Computed properties of TlGaF4 (P4/mmm)

TlGaF4 was modelled from CsGaF4 (P4/mmm; itself a constructed crystal) by replacing Cs by Tl.

HSE06: hybrid DFT (VASP), gave the structure
r2SCAN: meta-GGA DFT (VASP), relaxed for itself
PET-MAD-S 1.6: machine-learned potential, relaxed for itself

Computing times, on virtual CPUs of a shared Intel Xeon server
Method | k-points | One run
HSE06 (VASP) | 4×4×3 | not given
r2SCAN (VASP) | 7×7×4 | not given
MS2 (GPAW) | 7×7×4 | 84 s on 2 CPUs
TASK (GPAW) | 7×7×4 | 91 s on 2 CPUs
DD-RSH-CAM (VASP) | 4×4×3 | not given
HSE06+BSE (VASP) | 7×7×4 | not given
PET-MAD-S 1.6 | n/a | under 1 s on 1 CPU
One run is the wall time to compute the 6-atom cell from scratch, at fixed geometry with those k-points, plus any analysis of its bands, orbitals and charges, which differs between methods. One run of DD-RSH-CAM (VASP) leaves out the run for its permittivity. Semilocal runs correct the energies, forces and stresses of HSE06 (VASP) for a coarse k-mesh, and a single run's time leaves them out. The time of a method with +BSE in its name includes its semilocal bands and screening, but not the run whose gap it borrows.

A machine-learned potential finds that this structure, once disturbed, distorts and gains at least 18 meV per atom. Spin-orbit coupling is left out of the properties listed below, though the crystal holds Tl. The HSE06 k-mesh is coarse, which can put its gap about 0.05 eV off.

Property | Method and value
Band gap (eV) | HSE06 gives 5.66, r2SCAN gives 4.61
Formation energy (eV/atom) | HSE06 gives −2.499, r2SCAN gives −2.615, PET-MAD-S 1.6 gives −2.634
Volume per atom (Å³) | HSE06 gives 15.85, r2SCAN gives 15.35, PET-MAD-S 1.6 gives 15.20
Bulk modulus (GPa) | PET-MAD-S 1.6 gives 63

In HSE06 the gap is indirect. In VASP, PBEsol gives a volume per atom of 15.38 Å³ (while in GPAW it gives 15.73 Å³). The hybrid DD-RSH-CAM in the program VASP disagrees on the band gap, giving 7.52 eV. Excitons were added by the Bethe-Salpeter equation (HSE06+BSE, in VASP), on PBEsol bands moved rigidly to the gap of HSE06. In tests, such excitons' binding energies lay up to 35% above those of published calculations. The ions are held still. In a polar crystal their screening weakens the real binding, at times severalfold if it is well under 1 eV. The equation's k-mesh and limited bands can put its refractive index 5% off, or 10% near the absorption edge. HSE06's gap is often 1 to 3 eV too narrow in a wide-gap crystal, and about 1 eV in a thin film, which puts the excitons too low by as much, and an index up to 15% too high. In HSE06+BSE, the lowest direct exciton's binding energy is 0.97 eV, the lowest bright exciton's energy is 4.95 eV and the mean refractive index at 589 nm is 1.83. The binding energy counts from the smallest direct gap, and that exciton is bright.

At 0 K, PBEsol in the program GPAW finds it unstable, with imaginary vibration at the zone centre (down to 37i cm⁻¹).

The crystal is tetragonal (P4/mmm). Its primitive cell in JSON:
{"lattice_angstrom": [[3.8403, 0.0, 0.0], [0.0, 3.8403, 0.0], [0.0, 0.0, 6.4489]], "species": ["F", "F", "F", "F", "Ga", "Tl"], "fractional": [[0.0, 0.5, 0.5], [0.5, 0.0, 0.5], [0.5, 0.5, 0.2133], [0.5, 0.5, 0.7867], [0.5, 0.5, 0.5], [0.0, 0.0, 0.0]]}